Relaxed structures from a DFT study of Ti(N(CH3)2)Cl adsorbed on N/Ti-terminated TiN(100)

They can include metastable forms and reference structures, such as a clean host or a free molecule. Learned potentials proposed many of the starting structures, and made any amorphous part.

A slab (C2ClH6N49Ti49), relaxed in rev-vdW-DF2 with the first 48 atoms held:
107
Lattice="10.7848 0 0 -4.148 9.9552 0 0 0 22.5" pbc="T T F"
N 0.01 0 6
Ti 2.084 0.415 6
N 4.158 0.83 6
Ti 6.232 1.244 6
N 8.306 1.659 6
Ti -0.405 2.074 6
N 1.669 2.489 6
Ti 3.743 2.904 6
N 5.817 3.318 6
Ti 7.891 3.733 6
N -0.82 4.148 6
Ti 1.254 4.563 6
N 3.328 4.978 6
Ti 5.402 5.392 6
N 7.476 5.807 6
Ti -1.234 6.222 6
N 0.84 6.637 6
Ti 2.914 7.052 6
N 4.988 7.466 6
Ti 7.062 7.881 6
N -1.649 8.296 6
Ti 0.425 8.711 6
N 2.499 9.126 6
Ti 4.573 9.54 6
Ti 0.01 0 8.115
N 2.084 0.415 8.115
Ti 4.158 0.83 8.115
N 6.232 1.244 8.115
Ti 8.306 1.659 8.115
N -0.405 2.074 8.115
Ti 1.669 2.489 8.115
N 3.743 2.904 8.115
Ti 5.817 3.318 8.115
N 7.891 3.733 8.115
Ti -0.82 4.148 8.115
N 1.254 4.563 8.115
Ti 3.328 4.978 8.115
N 5.402 5.392 8.115
Ti 7.476 5.807 8.115
N -1.234 6.222 8.115
Ti 0.84 6.637 8.115
N 2.914 7.052 8.115
Ti 4.988 7.466 8.115
N 7.062 7.881 8.115
Ti -1.649 8.296 8.115
N 0.425 8.711 8.115
Ti 2.499 9.126 8.115
N 4.573 9.54 8.115
N 0.012 0.002 10.241
Ti 2.105 0.4 10.227
Ti 6.219 1.23 10.226
N 8.305 1.659 10.24
Ti -0.401 2.07 10.211
N 1.669 2.491 10.242
Ti 3.746 2.883 10.226
N 5.817 3.319 10.239
Ti 7.891 3.732 10.211
N -0.82 4.148 10.238
Ti 1.252 4.59 10.229
N 3.328 4.978 10.239
Ti 5.396 5.393 10.209
N 7.478 5.807 10.238
Ti -1.215 6.24 10.229
N 0.84 6.639 10.243
Ti 2.885 7.066 10.232
N 4.985 7.464 10.239
Ti 7.072 7.887 10.218
Ti 4.564 9.539 10.219
N 4.157 0.824 10.252
N -1.646 8.296 10.252
Ti 0.426 8.705 10.329
N 2.497 9.126 10.252
Ti 0.001 0.015 12.232
Ti 8.312 1.677 12.231
Ti 1.652 2.496 12.229
Ti 5.831 3.325 12.23
Ti -0.834 4.137 12.229
Ti 3.348 4.966 12.227
Ti 7.467 5.789 12.225
Ti 4.999 7.455 12.227
Ti 4.139 0.916 12.32
Ti -1.735 8.284 12.301
Ti 2.583 9.154 12.303
N 2.062 0.423 12.359
N 6.25 1.264 12.36
N -0.407 2.074 12.379
N 3.742 2.926 12.37
N 7.891 3.735 12.384
N 1.257 4.538 12.387
N 5.404 5.394 12.38
N -1.254 6.201 12.351
Ti 0.857 6.55 12.35
N 2.937 7.042 12.352
N 7.052 7.878 12.393
N 0.427 8.706 12.391
N 4.582 9.545 12.394
Ti 0.446 8.631 14.27
N 0.83 6.657 14.652
H -1.21 6.12 14.883
H 2.919 6.949 14.895
Cl 4.159 0.823 15.024
H -0.054 4.755 15.03
H 2.378 5.244 15.039
C -0.22 5.831 15.26
C 2.115 6.301 15.267
H -0.218 5.925 16.363
H 2.071 6.387 16.37

A slab (C2ClH6N49Ti49), relaxed in rev-vdW-DF2 with the first 48 atoms held:
107
Lattice="10.7848 0 0 -4.148 9.9552 0 0 0 22.5" pbc="T T F"
N 0.01 0 6
Ti 2.084 0.415 6
N 4.158 0.83 6
Ti 6.232 1.244 6
N 8.306 1.659 6
Ti -0.405 2.074 6
N 1.669 2.489 6
Ti 3.743 2.904 6
N 5.817 3.318 6
Ti 7.891 3.733 6
N -0.82 4.148 6
Ti 1.254 4.563 6
N 3.328 4.978 6
Ti 5.402 5.392 6
N 7.476 5.807 6
Ti -1.234 6.222 6
N 0.84 6.637 6
Ti 2.914 7.052 6
N 4.988 7.466 6
Ti 7.062 7.881 6
N -1.649 8.296 6
Ti 0.425 8.711 6
N 2.499 9.126 6
Ti 4.573 9.54 6
Ti 0.01 0 8.115
N 2.084 0.415 8.115
Ti 4.158 0.83 8.115
N 6.232 1.244 8.115
Ti 8.306 1.659 8.115
N -0.405 2.074 8.115
Ti 1.669 2.489 8.115
N 3.743 2.904 8.115
Ti 5.817 3.318 8.115
N 7.891 3.733 8.115
Ti -0.82 4.148 8.115
N 1.254 4.563 8.115
Ti 3.328 4.978 8.115
N 5.402 5.392 8.115
Ti 7.476 5.807 8.115
N -1.234 6.222 8.115
Ti 0.84 6.637 8.115
N 2.914 7.052 8.115
Ti 4.988 7.466 8.115
N 7.062 7.881 8.115
Ti -1.649 8.296 8.115
N 0.425 8.711 8.115
Ti 2.499 9.126 8.115
N 4.573 9.54 8.115
N 0.009 0 10.239
Ti 2.103 0.42 10.226
N 8.304 1.657 10.243
Ti -0.431 2.066 10.229
N 1.667 2.489 10.242
Ti 3.765 2.89 10.228
Ti 7.881 3.708 10.229
N -0.82 4.148 10.238
Ti 1.26 4.561 10.211
N 3.327 4.975 10.241
Ti 5.401 5.38 10.218
N 7.477 5.806 10.238
Ti -1.233 6.223 10.211
N 0.839 6.637 10.24
Ti 2.912 7.059 10.219
N 4.988 7.469 10.239
Ti 7.058 7.886 10.209
N -1.649 8.296 10.239
Ti 0.433 8.728 10.226
Ti 4.55 9.561 10.232
N 4.163 0.832 10.252
Ti 6.238 1.246 10.328
N 5.817 3.315 10.252
N 2.498 9.128 10.252
Ti 1.655 2.502 12.229
Ti -0.816 4.165 12.229
Ti 3.311 4.981 12.233
Ti 7.489 5.822 12.225
Ti 0.825 6.625 12.231
Ti 5.002 7.46 12.226
Ti -1.651 8.28 12.23
Ti -4.121 9.941 12.228
Ti 4.071 0.813 12.321
Ti 8.392 1.675 12.35
Ti 5.795 3.402 12.302
Ti 2.504 9.037 12.302
N 2.063 0.407 12.369
N 6.237 1.244 12.389
N -0.382 2.08 12.387
N 3.726 2.92 12.359
N 7.903 3.759 12.353
N 1.253 4.565 12.379
N 5.402 5.403 12.394
N -1.236 6.221 12.385
N 2.913 7.041 12.394
N 7.061 7.879 12.381
N 0.413 8.687 12.359
N 4.59 9.521 12.351
Ti 6.312 1.256 14.269
N 8.283 1.653 14.651
H 7.991 3.74 14.893
H 4.66 9.565 14.891
Cl 4.161 0.833 15.019
H 10.18 0.758 15.033
H -1.087 3.202 15.029
C 9.103 0.6 15.264
C 8.642 2.938 15.263
H 9.009 0.609 16.366
H 8.563 2.893 16.366
